Relaxed structures from a DFT study of these cases:
- the reaction Sn* + NH3(g) → Sn(NH3)* at a top Sn atom (originally bonded to 6 F) on SnF4(001)
- the reaction Sn(NH3)* + 4 F* → Sn vacancy + SnF4(NH3)(g) at a top Sn atom (originally bonded to 6 F) on SnF4(001)
- the reaction Sn* + 4 F* → Sn vacancy + SnF4(g) at a top Sn atom (originally bonded to 6 F) on SnF4(001)
- the reaction Sn* + 4 F* + NH3(g) → Sn vacancy + SnF4(NH3)(g) at a top Sn atom (originally bonded to 6 F) on SnF4(001)
- the etch reaction SnF4(s) + NH3(g) → SnF4(NH3)(g) of bulk SnF4 (I4/mmm)
- a top Sn atom (originally bonded to 6 F) carrying 1 NH3 on SnF4(001)

They can include metastable forms and reference structures, such as a clean host or a free molecule. Learned potentials proposed many of the starting structures, and made any amorphous part.

A slab (120 F, 3 H, 1 N and 30 Sn atoms), relaxed in r2SCAN+rVV10 with the first 40 atoms held:
154
Lattice="12.8433 0 0 0.0001 12.8432 0 0 0 30" pbc="T T F"
F 6.421 -0.001 6
F 2.568 1.284 6
F 11.558 2.568 6
F 7.705 3.852 6
F 3.853 5.136 6
F 0 6.421 6
F 8.99 7.705 6
F 5.137 8.99 6
F 1.284 10.274 6
F 10.274 11.558 6
Sn 6.421 -0.001 7.871
F 4.495 0.642 7.851
F 10.916 0.641 7.852
Sn 2.568 1.284 7.872
F 0.641 1.926 7.852
F 7.064 1.926 7.851
Sn 11.558 2.568 7.872
F 3.21 3.21 7.852
F 9.632 3.211 7.852
Sn 7.705 3.852 7.872
F 5.779 4.495 7.852
F 12.201 4.494 7.852
Sn 3.852 5.137 7.872
F 1.926 5.779 7.852
F 8.348 5.779 7.852
Sn -0.001 6.421 7.871
F 4.495 7.063 7.851
F 10.916 7.063 7.852
Sn 8.99 7.705 7.872
F 0.642 8.347 7.852
F 7.063 8.348 7.852
Sn 5.137 8.989 7.872
F 3.21 9.632 7.852
F 9.633 9.632 7.852
Sn 1.284 10.274 7.872
F 5.779 10.916 7.852
F 12.201 10.916 7.852
Sn 10.274 11.558 7.872
F 1.927 12.2 7.852
F 8.348 12.2 7.852
F 12.833 0.003 9.818
F 2.571 1.287 9.761
F 8.993 1.286 9.798
F 5.138 2.573 9.798
F 11.558 2.569 9.761
F 7.705 3.849 9.762
F 1.282 3.857 9.827
F 3.854 5.144 9.761
F 10.278 5.141 9.827
F 0.001 6.421 9.761
F 6.42 6.431 9.828
F 2.57 7.708 9.833
F 8.987 7.703 9.761
F 5.135 8.99 9.76
F 11.571 8.982 9.825
F 1.287 10.274 9.761
F 7.701 10.265 9.794
F 3.853 11.555 9.792
F 10.271 11.556 9.761
F 6.421 12.839 9.761
Sn 0.001 0.001 11.709
F 4.506 0.645 11.688
F 10.916 0.635 11.707
Sn 8.992 1.282 11.687
F 0.646 1.928 11.711
F 7.055 1.898 11.703
Sn 5.138 2.574 11.687
F 3.215 3.227 11.706
F 9.638 3.205 11.699
Sn 1.285 3.856 11.718
F 5.774 4.499 11.69
F 12.201 4.497 11.723
Sn 10.273 5.135 11.717
F 1.93 5.782 11.719
F 8.346 5.771 11.713
Sn 6.422 6.422 11.718
F 4.508 7.104 11.739
F 10.912 7.06 11.731
Sn 2.568 7.709 11.723
F 0.642 8.355 11.726
F 7.047 8.353 11.73
Sn 11.558 8.989 11.716
F 3.222 9.635 11.726
F 9.631 9.614 11.679
Sn 7.707 10.272 11.683
F 5.771 10.893 11.686
F 12.2 10.917 11.719
Sn 3.852 11.563 11.68
F 1.922 12.204 11.677
F 8.342 12.202 11.684
F 0.017 0.002 13.598
F 8.991 1.28 13.574
F 5.151 2.587 13.574
F 1.286 3.863 13.607
F 10.269 5.101 13.607
F 6.411 6.393 13.605
F 2.566 7.715 13.609
F 11.531 8.992 13.604
F 7.791 10.264 13.564
F 3.787 11.622 13.562
F 2.597 1.341 13.669
F 11.589 2.531 13.686
F 7.696 3.803 13.654
F 3.869 5.208 13.705
F 0 6.438 13.698
F 8.923 7.624 13.72
F 1.282 10.285 13.716
F 10.26 11.55 13.68
F 6.362 12.609 13.681
F 5.221 9.259 13.876
F 7.027 1.747 15.538
Sn 7.664 3.69 15.537
F 10.999 0.581 15.63
F 4.64 0.931 15.605
Sn 2.65 1.351 15.555
Sn 11.585 2.534 15.572
F 9.621 3.112 15.589
F 3.182 3.323 15.623
F 5.785 4.475 15.611
F 12.207 4.479 15.589
Sn 3.893 5.281 15.591
F 1.934 5.86 15.633
Sn 12.82 6.439 15.586
F 10.867 7.017 15.592
Sn 8.908 7.615 15.608
F 9.578 9.578 15.588
Sn 1.307 10.303 15.603
F 12.18 10.912 15.631
Sn 10.234 11.515 15.566
F 1.975 12.251 15.58
Sn 6.34 12.55 15.564
F 8.424 12.469 15.644
F 0.696 1.937 15.657
F 8.361 5.619 15.698
F 4.521 7.204 15.669
F 6.95 8.068 15.709
F 0.543 8.396 15.66
F 3.114 9.404 15.699
Sn 5.202 9.234 15.765
F 6.88 10.573 15.929
F 4.702 11.329 15.928
F 2.742 1.261 17.438
F 11.549 2.555 17.448
F 7.611 3.499 17.418
F 10.138 11.499 17.447
F 3.91 5.21 17.466
F 12.8 6.396 17.46
F 8.998 7.663 17.482
F 1.282 10.408 17.477
F 5.177 9.154 17.642
N 6.408 0.062 17.682
H 6.932 0.916 17.877
H 5.459 0.173 18.039
H 6.85 12.125 18.166

A slab (120 F, 3 H, 1 N and 30 Sn atoms), relaxed in r2SCAN+rVV10 with the first 40 atoms held:
154
Lattice="12.8433 0 0 0.0001 12.8432 0 0 0 30" pbc="T T F"
F 6.421 -0.001 6
F 2.568 1.284 6
F 11.558 2.568 6
F 7.705 3.852 6
F 3.853 5.136 6
F 0 6.421 6
F 8.99 7.705 6
F 5.137 8.99 6
F 1.284 10.274 6
F 10.274 11.558 6
Sn 6.421 -0.001 7.871
F 4.495 0.642 7.851
F 10.916 0.641 7.852
Sn 2.568 1.284 7.872
F 0.641 1.926 7.852
F 7.064 1.926 7.851
Sn 11.558 2.568 7.872
F 3.21 3.21 7.852
F 9.632 3.211 7.852
Sn 7.705 3.852 7.872
F 5.779 4.495 7.852
F 12.201 4.494 7.852
Sn 3.852 5.137 7.872
F 1.926 5.779 7.852
F 8.348 5.779 7.852
Sn -0.001 6.421 7.871
F 4.495 7.063 7.851
F 10.916 7.063 7.852
Sn 8.99 7.705 7.872
F 0.642 8.347 7.852
F 7.063 8.348 7.852
Sn 5.137 8.989 7.872
F 3.21 9.632 7.852
F 9.633 9.632 7.852
Sn 1.284 10.274 7.872
F 5.779 10.916 7.852
F 12.201 10.916 7.852
Sn 10.274 11.558 7.872
F 1.927 12.2 7.852
F 8.348 12.2 7.852
F 12.834 0.003 9.817
F 2.571 1.287 9.761
F 8.992 1.286 9.794
F 5.137 2.573 9.8
F 11.559 2.569 9.761
F 7.705 3.849 9.762
F 1.282 3.856 9.828
F 3.853 5.143 9.762
F 10.278 5.143 9.826
F 0.001 6.421 9.761
F 6.419 6.43 9.829
F 2.57 7.706 9.833
F 8.986 7.703 9.761
F 5.135 8.99 9.76
F 11.57 8.981 9.825
F 1.287 10.273 9.761
F 7.701 10.266 9.793
F 3.853 11.556 9.794
F 10.271 11.556 9.761
F 6.421 12.839 9.761
Sn 0.001 0 11.708
F 4.505 0.644 11.689
F 10.916 0.636 11.703
Sn 8.992 1.283 11.683
F 0.647 1.927 11.713
F 7.055 1.899 11.703
Sn 5.137 2.573 11.69
F 3.215 3.226 11.71
F 9.637 3.206 11.694
Sn 1.285 3.856 11.718
F 5.772 4.499 11.693
F 12.201 4.498 11.723
Sn 10.273 5.135 11.717
F 1.93 5.781 11.72
F 8.346 5.772 11.711
Sn 6.421 6.422 11.719
F 4.507 7.105 11.741
F 10.911 7.061 11.732
Sn 2.568 7.709 11.723
F 0.641 8.354 11.725
F 7.047 8.353 11.73
Sn 11.558 8.989 11.715
F 3.22 9.634 11.725
F 9.63 9.612 11.678
Sn 7.707 10.272 11.682
F 5.771 10.891 11.686
F 12.202 10.916 11.716
Sn 3.852 11.562 11.683
F 1.922 12.205 11.678
F 8.34 12.203 11.684
F 0.016 0.003 13.597
F 8.994 1.283 13.57
F 5.153 2.585 13.576
F 7.7 3.811 13.649
F 1.285 3.861 13.608
F 10.268 5.102 13.606
F 6.41 6.394 13.606
F 2.565 7.717 13.609
F 11.531 8.991 13.604
F 7.792 10.269 13.564
F 3.783 11.615 13.565
F 2.61 1.338 13.678
F 11.582 2.534 13.681
F 3.867 5.208 13.707
F 0.001 6.438 13.699
F 8.919 7.621 13.721
F 1.275 10.285 13.717
F 10.271 11.546 13.667
F 6.343 12.609 13.68
F 5.224 9.261 13.88
F 7.028 1.748 15.518
Sn 7.662 3.69 15.531
F 10.997 0.579 15.625
F 4.642 0.935 15.641
Sn 2.649 1.351 15.565
F 0.692 1.938 15.644
Sn 11.582 2.533 15.568
F 9.619 3.113 15.591
F 3.185 3.323 15.627
F 5.786 4.476 15.607
F 12.205 4.479 15.588
Sn 3.892 5.281 15.593
F 1.933 5.859 15.637
Sn 12.818 6.438 15.587
F 10.865 7.016 15.59
Sn 8.907 7.614 15.609
F 9.579 9.577 15.58
Sn 1.305 10.303 15.605
F 12.175 10.912 15.641
Sn 10.232 11.514 15.553
F 1.974 12.25 15.581
F 8.423 12.467 15.607
Sn 6.338 12.551 15.563
F 8.36 5.618 15.707
F 4.519 7.204 15.669
F 6.95 8.066 15.715
F 0.542 8.396 15.661
F 3.113 9.406 15.697
Sn 5.202 9.235 15.769
F 6.879 10.574 15.932
F 4.702 11.331 15.935
F 2.706 1.27 17.447
F 11.546 2.553 17.444
F 7.598 3.48 17.412
F 10.102 11.508 17.435
F 3.915 5.209 17.468
F 12.795 6.395 17.461
F 9.003 7.67 17.483
F 1.28 10.406 17.479
F 5.168 9.149 17.646
N 6.484 0.065 17.676
H 6.786 1.027 17.841
H 7.163 12.274 18.096
H 5.582 12.764 18.126

A slab (120 F, 3 H, 1 N and 30 Sn atoms), relaxed in r2SCAN+rVV10 with the first 40 atoms held:
154
Lattice="12.8433 0 0 0.0001 12.8432 0 0 0 30" pbc="T T F"
F 6.421 -0.001 6
F 2.568 1.284 6
F 11.558 2.568 6
F 7.705 3.852 6
F 3.853 5.136 6
F 0 6.421 6
F 8.99 7.705 6
F 5.137 8.99 6
F 1.284 10.274 6
F 10.274 11.558 6
Sn 6.421 -0.001 7.871
F 4.495 0.642 7.851
F 10.916 0.641 7.852
Sn 2.568 1.284 7.872
F 0.641 1.926 7.852
F 7.064 1.926 7.851
Sn 11.558 2.568 7.872
F 3.21 3.21 7.852
F 9.632 3.211 7.852
Sn 7.705 3.852 7.872
F 5.779 4.495 7.852
F 12.201 4.494 7.852
Sn 3.852 5.137 7.872
F 1.926 5.779 7.852
F 8.348 5.779 7.852
Sn -0.001 6.421 7.871
F 4.495 7.063 7.851
F 10.916 7.063 7.852
Sn 8.99 7.705 7.872
F 0.642 8.347 7.852
F 7.063 8.348 7.852
Sn 5.137 8.989 7.872
F 3.21 9.632 7.852
F 9.633 9.632 7.852
Sn 1.284 10.274 7.872
F 5.779 10.916 7.852
F 12.201 10.916 7.852
Sn 10.274 11.558 7.872
F 1.927 12.2 7.852
F 8.348 12.2 7.852
F 0.002 0.01 9.824
F 6.415 0.001 9.762
F 2.564 1.285 9.761
F 9.009 1.292 9.805
F 5.125 2.576 9.793
F 11.562 2.57 9.761
F 1.285 3.843 9.829
F 7.711 3.854 9.761
F 3.853 5.134 9.761
F 10.28 5.132 9.834
F 0 6.417 9.761
F 6.421 6.421 9.822
F 2.568 7.716 9.822
F 8.991 7.702 9.761
F 5.135 8.988 9.761
F 11.554 8.976 9.825
F 1.281 10.278 9.762
F 7.715 10.262 9.799
F 3.836 11.559 9.791
F 10.277 11.56 9.761
F 7.071 1.944 11.648
F 4.448 0.655 11.692
F 10.921 0.67 11.733
Sn 8.99 1.284 11.695
F 0.634 1.928 11.729
Sn 5.14 2.568 11.682
F 3.213 3.193 11.729
F 9.673 3.196 11.741
Sn 1.287 3.853 11.719
F 5.783 4.493 11.71
F 12.198 4.478 11.74
Sn 10.277 5.138 11.724
F 1.934 5.783 11.688
F 8.348 5.775 11.705
Sn 6.424 6.421 11.712
F 4.498 7.062 11.711
F 10.925 7.063 11.725
Sn 2.568 7.704 11.713
F 0.641 8.346 11.728
F 7.07 8.347 11.711
Sn 11.558 8.99 11.716
F 3.194 9.637 11.708
F 9.625 9.629 11.722
Sn 7.704 10.275 11.689
F 5.771 10.896 11.651
F 12.183 10.916 11.679
Sn 3.85 11.556 11.68
F 1.932 12.214 11.728
F 8.364 12.194 11.666
Sn 12.841 12.842 11.714
F 6.421 12.824 13.476
F 8.924 1.28 13.583
F 5.197 2.518 13.569
F 1.336 3.947 13.597
F 10.259 5.151 13.61
F 6.441 6.428 13.602
F 2.589 7.694 13.601
F 11.542 9.024 13.604
F 7.66 10.3 13.581
F 3.907 11.552 13.568
F 12.791 12.738 13.593
F 7.759 3.849 13.667
F 3.921 5.109 13.698
F 0.005 6.42 13.72
F 8.996 7.694 13.691
F 5.122 8.985 13.654
F 1.263 10.287 13.692
F 10.182 11.62 13.696
F 2.284 1.366 13.834
F 11.831 2.486 13.904
Sn 6.263 0.041 15.35
F 4.391 0.652 15.47
Sn 5.105 8.954 15.538
F 7.04 1.893 15.562
F 3.505 3.075 15.634
F 9.749 3.191 15.609
Sn 7.851 3.823 15.552
F 5.908 4.517 15.609
Sn 3.916 5.043 15.586
F 1.981 5.741 15.607
Sn 0.033 6.398 15.609
F 4.525 7.023 15.644
Sn 9.014 7.734 15.578
F 0.642 8.364 15.594
F 7.053 8.354 15.568
F 3.172 9.552 15.616
F 9.573 9.694 15.568
Sn 1.247 10.317 15.58
F 5.711 10.949 15.582
F 12.132 10.966 15.631
Sn 10.2 11.645 15.582
F 2.178 12.108 15.627
F 10.606 0.755 15.692
Sn 2.253 1.371 15.726
F 11.953 4.607 15.701
F 8.42 5.772 15.68
F 10.959 7.173 15.656
F 8.16 12.2 15.658
Sn 11.817 2.509 15.795
F 0.259 0.832 15.988
F 1.026 3.022 16.003
F 7.738 3.639 17.427
F 5.193 9.111 17.414
N 6.132 0.113 17.514
F 2.79 1.182 17.53
F 3.924 5.081 17.463
F 0.108 6.458 17.482
F 8.945 7.79 17.451
F 1.224 10.305 17.457
F 10.081 11.571 17.459
F 11.533 2.571 17.646
H 5.177 0.379 17.766
H 6.771 0.808 17.899
H 6.339 12.053 17.938

A slab (120 F, 3 H, 1 N and 30 Sn atoms), relaxed in r2SCAN+rVV10 with the first 40 atoms held:
154
Lattice="12.8433 0 0 0.0001 12.8432 0 0 0 30" pbc="T T F"
F 6.421 -0.001 6
F 2.568 1.284 6
F 11.558 2.568 6
F 7.705 3.852 6
F 3.853 5.136 6
F 0 6.421 6
F 8.99 7.705 6
F 5.137 8.99 6
F 1.284 10.274 6
F 10.274 11.558 6
Sn 6.421 -0.001 7.871
F 4.495 0.642 7.851
F 10.916 0.641 7.852
Sn 2.568 1.284 7.872
F 0.641 1.926 7.852
F 7.064 1.926 7.851
Sn 11.558 2.568 7.872
F 3.21 3.21 7.852
F 9.632 3.211 7.852
Sn 7.705 3.852 7.872
F 5.779 4.495 7.852
F 12.201 4.494 7.852
Sn 3.852 5.137 7.872
F 1.926 5.779 7.852
F 8.348 5.779 7.852
Sn -0.001 6.421 7.871
F 4.495 7.063 7.851
F 10.916 7.063 7.852
Sn 8.99 7.705 7.872
F 0.642 8.347 7.852
F 7.063 8.348 7.852
Sn 5.137 8.989 7.872
F 3.21 9.632 7.852
F 9.633 9.632 7.852
Sn 1.284 10.274 7.872
F 5.779 10.916 7.852
F 12.201 10.916 7.852
Sn 10.274 11.558 7.872
F 1.927 12.2 7.852
F 8.348 12.2 7.852
F 6.421 -0.001 9.761
F 2.573 1.283 9.761
F 8.973 1.274 9.813
F 5.148 2.551 9.834
F 11.557 2.57 9.761
F 7.706 3.85 9.762
F 1.288 3.852 9.807
F 3.855 5.132 9.761
F 10.28 5.147 9.803
F -0.001 6.422 9.761
F 6.42 6.42 9.815
F 2.566 7.697 9.811
F 8.988 7.711 9.761
F 5.138 8.994 9.761
F 11.559 8.993 9.817
F 1.286 10.273 9.761
F 7.696 10.288 9.842
F 3.87 11.561 9.817
F 10.267 11.559 9.762
F -0.001 12.84 9.798
Sn 0 -0.001 11.688
F 4.512 0.629 11.742
F 10.921 0.635 11.674
Sn 8.998 1.286 11.702
F 0.634 1.931 11.687
F 7.065 1.908 11.745
Sn 5.143 2.557 11.724
F 3.216 3.204 11.7
F 9.641 3.218 11.673
Sn 1.288 3.849 11.697
F 5.784 4.488 11.703
F 12.208 4.502 11.702
Sn 10.278 5.14 11.693
F 1.923 5.776 11.698
F 8.355 5.795 11.695
Sn 6.421 6.418 11.704
F 4.494 7.06 11.699
F 10.918 7.066 11.703
Sn 2.567 7.701 11.701
F 0.641 8.346 11.706
F 7.054 8.347 11.712
Sn 11.558 8.993 11.707
F 3.208 9.621 11.687
F 9.631 9.633 11.708
Sn 7.703 10.276 11.732
F 12.2 10.917 11.701
Sn 3.847 11.552 11.706
F 1.92 12.201 11.675
F 5.782 10.939 11.759
F 8.318 12.215 11.757
F 12.839 0.023 13.579
F 2.541 1.278 13.601
F 9.086 1.333 13.583
F 5.129 2.591 13.615
F 11.587 2.605 13.647
F 1.307 3.852 13.589
F 7.743 3.884 13.595
F 10.279 5.147 13.584
F 3.846 5.159 13.608
F 6.416 6.401 13.596
F 2.559 7.697 13.593
F 11.552 8.973 13.597
F 7.713 10.248 13.618
F 3.763 11.512 13.586
F 10.287 11.549 13.645
F 0.013 6.409 13.659
F 8.976 7.707 13.669
F 5.118 8.953 13.662
F 1.237 10.287 13.651
F 6.334 0.136 13.97
F 10.933 0.665 15.538
Sn 2.544 1.263 15.489
F 7.418 1.898 15.548
Sn 11.568 2.581 15.534
F 3.292 3.169 15.507
Sn 7.749 3.871 15.483
F 5.782 4.417 15.506
Sn 3.867 5.147 15.493
Sn 12.841 6.428 15.546
Sn 1.234 10.287 15.54
F 5.739 10.94 15.535
Sn 10.215 11.595 15.536
F 8.339 12.264 15.5
F 4.3 0.31 15.573
F 0.665 1.981 15.582
F 9.705 3.376 15.598
F 12.248 4.493 15.588
F 1.941 5.768 15.597
F 8.308 5.804 15.585
F 4.5 7.064 15.593
F 10.904 7.052 15.566
Sn 8.976 7.733 15.557
F 0.636 8.347 15.563
F 7.042 8.352 15.605
Sn 5.12 9.046 15.551
F 9.615 9.649 15.597
F 3.169 9.656 15.555
F 12.14 10.89 15.581
F 1.74 12.254 15.605
Sn 6.373 0.093 15.877
H 5.176 2.437 17.068
F 2.653 1.365 17.376
N 5.629 1.589 17.403
F 11.559 2.548 17.409
F 7.61 3.828 17.372
F 3.934 4.995 17.366
F 0.004 6.439 17.42
F 9.004 7.686 17.429
F 5.065 8.996 17.424
F 1.264 10.274 17.415
F 10.253 11.633 17.411
F 6.788 12.149 17.564
H 4.959 1.117 18.006
H 6.419 1.883 17.972

A molecule (4 F, 3 H, 1 N and 1 Sn atoms), relaxed in r2SCAN+rVV10:
9
pbc="F F F"
Sn -0.719 -0.238 -0.644
F -0.396 -1.993 0.049
F -1.724 0.986 0.432
F -2.093 -0.691 -1.874
F 0.533 0.482 -1.902
N 0.915 0.303 0.819
H 1.193 -0.523 1.338
H 0.575 1.006 1.466
H 1.716 0.668 0.317
